Relaxed surfaces of ScCsHgTe3 (Cmcm)

Miller indices refer to the conventional cell with roughly a = 4.4 Å, b = 17.1 Å, c = 11.5 Å. A slab's termination, or an adsorbate's site, needn't be the most stable one. Unless it was free, the lattice is the bulk crystal's, which may come from another functional.

A (010) slab (4 Cs, 4 Hg, 4 Sc and 12 Te atoms), relaxed in r2SCAN:
24
Lattice="4.3823 0 0 0 11.5616 0 0 0 33.3752" pbc="T T F"
Cs 0 8.671 8.623
Te 2.191 6.196 10.425
Te 2.191 11.146 10.425
Te 0 2.89 11.288
Hg 2.191 8.671 11.726
Sc 0 0.064 12.438
Sc 0 5.716 12.438
Hg 2.191 2.89 13.104
Te 0 8.671 13.527
Te 2.191 0.431 14.416
Te 2.191 5.35 14.416
Cs 0 2.89 16.618
Cs 2.191 8.671 16.757
Te 0 6.212 18.959
Te 0 11.131 18.959
Te 2.191 2.89 19.848
Hg 0 8.671 20.271
Sc 2.191 5.845 20.937
Sc 2.191 11.497 20.937
Hg 0 2.89 21.649
Te 2.191 8.671 22.087
Te 0 0.415 22.951
Te 0 5.366 22.951
Cs 2.191 2.89 24.752

A (130) slab (6 Cs, 6 Hg, 6 Sc and 18 Te atoms), relaxed in r2SCAN with the first 12 atoms held:
36
Lattice="10.7798 0 0 0 11.5616 0 0 0 25.8258" pbc="T T F"
Hg 4.732 8.671 11.663
Cs 8.784 8.671 12.017
Te 1.927 8.671 12.27
Te 5.688 6.183 12.399
Te 5.688 11.16 12.399
Sc 2.763 0 12.913
Sc 2.763 5.781 12.913
Te 10.618 0.402 13.427
Te 10.618 5.379 13.427
Te 3.599 2.89 13.556
Cs 7.521 2.89 13.809
Hg 0.794 2.89 14.163
Cs 0.859 8.671 8.435
Hg 7.729 8.671 8.406
Te 8.076 6.046 8.613
Te 8.076 11.297 8.613
Te 4.684 8.671 8.763
Te 6.132 2.89 9.577
Sc 5.39 5.79 9.635
Sc 5.39 11.552 9.635
Te 2.473 0.393 9.975
Cs 10.174 2.89 9.951
Te 2.473 5.388 9.975
Hg 3.515 2.89 10.62
Hg 2.011 8.671 15.205
Te 3.053 6.173 15.85
Cs 6.132 8.671 15.875
Te 3.053 11.169 15.85
Sc 0.136 0.009 16.19
Sc 0.136 5.772 16.19
Te 10.173 8.671 16.249
Te 0.842 2.89 17.063
Te 8.229 0.265 17.213
Te 8.229 5.516 17.213
Cs 4.666 2.89 17.39
Hg 8.576 2.89 17.42

A (110) slab (6 Cs, 6 Hg, 6 Sc and 18 Te atoms), relaxed in r2SCAN with the first 12 atoms held:
36
Lattice="8.8201 0 0 0 11.5616 0 0 0 28.718" pbc="T T F"
Hg 7.961 8.671 12.435
Te 0.309 6.183 12.735
Te 0.309 11.16 12.735
Cs 2.549 2.89 13.309
Te 5.621 8.671 14.097
Sc 6.643 0 14.359
Sc 6.643 5.781 14.359
Te 7.664 2.89 14.621
Cs 1.916 8.671 15.409
Te 4.157 0.402 15.983
Te 4.157 5.379 15.983
Hg 5.325 2.89 16.283
Hg 0.775 8.671 8.083
Te 0.898 6.025 8.271
Te 0.898 11.317 8.271
Cs 3.359 2.89 8.889
Te 8.235 2.89 9.803
Te 6.777 8.671 9.811
Sc 7.725 5.855 10.306
Sc 7.725 11.487 10.306
Cs 3.122 8.671 10.927
Te 5.178 0.419 11.771
Te 5.178 5.362 11.771
Hg 6.504 2.89 12.009
Hg 6.781 8.671 16.709
Te 8.108 6.199 16.947
Te 8.108 11.143 16.947
Cs 1.344 2.89 17.791
Sc 5.56 0.075 18.412
Sc 5.56 5.706 18.412
Te 6.509 2.89 18.907
Te 5.05 8.671 18.915
Cs 1.106 8.671 19.829
Te 3.567 0.244 20.447
Te 3.567 5.537 20.447
Hg 3.69 2.89 20.635

A (131) slab (8 Cs, 8 Hg, 8 Sc and 24 Te atoms), relaxed in r2SCAN with the first 17 atoms held:
48
Lattice="10.7798 0 0 2.6723 12.072 0 0 0 29.0074" pbc="T T F"
Sc 2.763 8.075 12.125
Te 10.618 8.312 12.733
Te 3.015 2.072 13.411
Hg 2.06 4.667 13.423
Te 3.599 10.658 13.572
Sc 10.87 1.539 13.788
Cs 6.112 4.565 13.761
Cs 7.521 10.585 13.815
Te 10.034 4.492 14.003
Te 7.945 1.006 14.165
Hg 11.573 10.484 14.153
Te 3.015 6.839 14.843
Sc 10.87 7.076 15.451
Te 7.945 7.313 16.059
Te 0.343 1.073 16.737
Hg 10.167 3.668 16.749
Te 11.706 9.659 16.898
Te 6.256 7.677 7.474
Hg 5.459 5.851 9.319
Te 2.461 9.347 9.493
Sc 5.298 9.256 9.504
Te 6.254 11.921 9.896
Cs 9.124 5.795 9.971
Te 5.567 3.263 10.068
Cs 10.234 11.963 10.193
Sc 2.829 2.673 10.696
Te 2.134 5.52 10.663
Hg 3.507 11.62 10.713
Te 10.664 2.117 10.877
Te 5.677 7.742 11.801
Sc 8.231 0.464 17.098
Cs 4.794 9.548 17.064
Cs 3.421 3.601 17.205
Te 7.904 12.016 17.333
Te 7.348 3.561 17.38
Hg 8.955 9.42 17.651
Te 11.059 5.788 18.316
Sc 8.177 6.251 18.611
Hg 6.516 2.563 19.782
Te 5.564 5.861 19.756
Te 8.271 0.172 20.021
Sc 8.041 11.507 20.154
Te 8.773 8.585 20.357
Cs 0.668 2.199 20.484
Hg 5.567 8.356 20.597
Cs 12.536 8.823 20.601
Te 5.282 10.957 20.935
Te 4.581 1.842 21.461
